Relaxed crystal structures

CaMnTeO6 (P312), relaxed in r2SCAN+U:
{"group": "P312", "cell": {"a": 5.051, "c": 5.057}, "sites": [["Ca", "1a", 0, 0, 0], ["Mn", "1d", "1/3", "2/3", 0.5], ["Te", "1f", "2/3", "1/3", 0.5], ["O", "6l", 0.0031, 0.3732, 0.7099]]}

CaMn4O8 (P-1), relaxed in r2SCAN+U:
{"group": "P-1", "cell": {"a": 5.714, "b": 5.831, "c": 5.835, "alpha": 89.64, "beta": 62.7, "gamma": 74.29}, "sites": [["Ca", "1a", 0, 0, 0], ["Mn", "2i", 0.0009, 0.4982, 0.746], ["Mn", "2i", 0.491, 0.5233, 0.2549], ["O", "2i", 0.2131, 0.3151, 0.9058], ["O", "2i", 0.2199, 0.3333, 0.399], ["O", "2i", 0.2454, 0.6897, 0.1365], ["O", "2i", 0.2523, 0.6807, 0.6515]]}
